Relaxed structures: La2Co4Ge3As

One point defect at a time was put into La2Co4Ge3As: Ge-on-Co antisite (next to 2 As and 2 Ge); As interstitial. The perfect cell has 30 atoms. Its lattice was held, and the atoms relaxed.

La2Co4Ge3As (P4mm), spin-polarized, relaxed in r2SCAN:
{"group": "P4mm", "cell": {"a": 4.156, "c": 9.973}, "sites": [["As", "1b", 0.5, 0.5, 0.1371], ["Co", "2c", 0, 0.5, 0.2453], ["Co", "2c", 0, 0.5, 0.7469], ["Ge", "1a", 0, 0, 0.3589], ["Ge", "1a", 0, 0, 0.637], ["Ge", "1b", 0.5, 0.5, 0.8522], ["La", "1a", 0, 0, 0.997], ["La", "1b", 0.5, 0.5, 0.4962]]}

La2Co4Ge3As (P4mm), spin-polarized, relaxed in PBEsol:
{"group": "P4mm", "cell": {"a": 4.059, "c": 10.071}, "sites": [["As", "1b", 0.5, 0.5, 0.1329], ["Co", "2c", 0, 0.5, 0.2449], ["Co", "2c", 0, 0.5, 0.747], ["Ge", "1a", 0, 0, 0.3606], ["Ge", "1a", 0, 0, 0.6332], ["Ge", "1b", 0.5, 0.5, 0.8582], ["La", "1a", 0, 0, 0.9986], ["La", "1b", 0.5, 0.5, 0.4956]]}

A neutral Ge-on-Co antisite (next to 2 As and 2 Ge) in La2Co4Ge3As (P4mm), 30-atom cell, spin-polarized, relaxed in r2SCAN:
30
Lattice="4.1563 4.1563 0 -8.3126 4.1563 0 0 0 9.9734" pbc="T T T"
As 2.116 2.242 1.197
As -2.116 6.071 1.197
As -2.078 2.078 1.363
Co 0.064 2.038 2.444
Co -4.22 2.118 2.444
Co -2.071 4.15 2.44
Co 2.071 4.162 2.44
Co -4.156 6.234 2.44
Ge -6.234 4.156 2.532
Ge 0 4.156 3.587
Ge 4.012 4.126 3.714
Ge -4.012 4.187 3.714
La -2.078 2.078 4.95
La 2.062 2.085 5.009
La -2.062 6.227 5.009
Ge 0 4.156 6.336
Ge -0.003 0.006 6.375
Ge -4.153 4.15 6.375
Co -2.071 4.138 7.444
Co 2.071 4.174 7.444
Co -4.156 6.234 7.444
Co -0.013 2.09 7.454
Co -6.234 4.156 7.452
Co 0.013 6.223 7.454
Ge -2.078 2.078 8.524
Ge 2.079 2.093 8.47
Ge -2.079 6.219 8.47
La 0.021 0.025 9.896
La -4.178 4.132 9.896
La 0 4.156 9.931

A neutral Ge-on-Co antisite (next to 2 As and 2 Ge) in La2Co4Ge3As (P4mm), 30-atom cell, spin-polarized, relaxed in PBEsol:
30
Lattice="4.059 4.059 0 -8.118 4.059 0 0 0 10.0713" pbc="T T T"
As 2.028 2.158 1.234
As -2.028 5.96 1.234
As -2.029 2.03 1.333
Co 0.001 2.052 2.459
Co -2.006 4.047 2.455
Ge -6.088 4.059 2.549
Co 2.006 4.071 2.455
Co -4.059 6.089 2.456
Co -0.001 6.066 2.459
Ge -3.91 4.051 3.724
Ge 0 4.059 3.651
Ge 3.91 4.067 3.724
La -2.029 2.03 5.017
La 2.02 2.027 5.032
La -2.02 6.091 5.032
Ge -0.004 0.002 6.395
Ge -4.055 4.057 6.395
Ge 0 4.059 6.37
Co -0.008 2.035 7.526
Co -2.024 4.046 7.521
Co -6.088 4.059 7.518
Co 2.024 4.072 7.521
Co -4.059 6.089 7.517
Co 0.008 6.083 7.526
Ge 2.033 2.038 8.604
Ge -2.033 6.08 8.604
Ge -2.029 2.03 8.653
La -4.081 4.045 10.031
La -8.096 4.073 10.031
La 0 4.059 10.021

A neutral As interstitial in La2Co4Ge3As (P4mm), 30-atom cell, spin-polarized, relaxed in r2SCAN:
31
Lattice="4.1563 4.1563 0 -8.3126 4.1563 0 0 0 9.9734" pbc="T T T"
La -8.307 4.157 0.157
La 0.02 4.286 0.212
As -2.055 2.126 1.375
As -6.237 6.229 1.367
As -2.098 6.242 1.379
Co -4.141 2.095 2.438
Co 2.07 4.167 2.434
Co -4.175 6.156 2.434
Co 0.005 2.073 2.462
Co -6.208 4.155 2.451
Co -2.113 4.168 2.478
Ge -4.174 8.257 3.477
Ge -4.164 4.128 3.633
Ge 0.011 4.162 3.553
La -2.031 6.175 4.831
La 1.936 1.945 4.895
La -2.011 2.103 4.938
Ge -4.209 7.74 5.894
Ge 0.031 4.377 6.071
Ge -4.199 4.084 6.334
Co 2.201 4.234 7.35
As 0.045 1.172 7.416
Co -6.322 4.124 7.432
Co -2.108 4.277 7.375
Co -4.145 6.109 7.472
Co -0.003 6.18 7.494
Co 0.049 3.23 7.963
Ge -2.113 2.233 8.548
Ge 2.164 2.182 8.575
Ge -2.091 6.254 8.562
La -4.206 4.182 9.948

A neutral As interstitial in La2Co4Ge3As (P4mm), 30-atom cell, spin-polarized, relaxed in PBEsol:
31
Lattice="4.059 4.059 0 -8.118 4.059 0 0 0 10.0713" pbc="T T T"
La 0.004 4.217 0.296
As -6.084 6.078 1.334
As -2.079 6.124 1.346
As -2.008 2.084 1.385
Co 2.043 4.057 2.442
Co -4.081 6.001 2.438
Co -4.07 2.044 2.471
Co 0.015 1.983 2.472
Co -6.068 4.057 2.465
Co -2.079 4.094 2.502
Ge -4.07 8.025 3.548
Ge 0.014 4.032 3.591
Ge -4.075 4.032 3.692
La -2 2.005 4.947
La -6.192 5.937 4.883
La -1.966 5.987 4.911
Ge -4.1 7.501 6.014
Ge 0.049 4.142 6.192
Ge -4.116 3.968 6.409
As 0.046 1.398 7.185
Co 2.206 4.165 7.42
Co -6.226 4.036 7.485
Co -2.064 4.185 7.453
Co -4.058 5.954 7.61
Co 0.003 5.972 7.571
Co 0.075 3.281 8.297
Ge 2.081 2.101 8.692
Ge -2.042 2.157 8.66
Ge -2.028 6.111 8.688
La -4.097 4.082 10.037
La -0.01 0.078 10.066
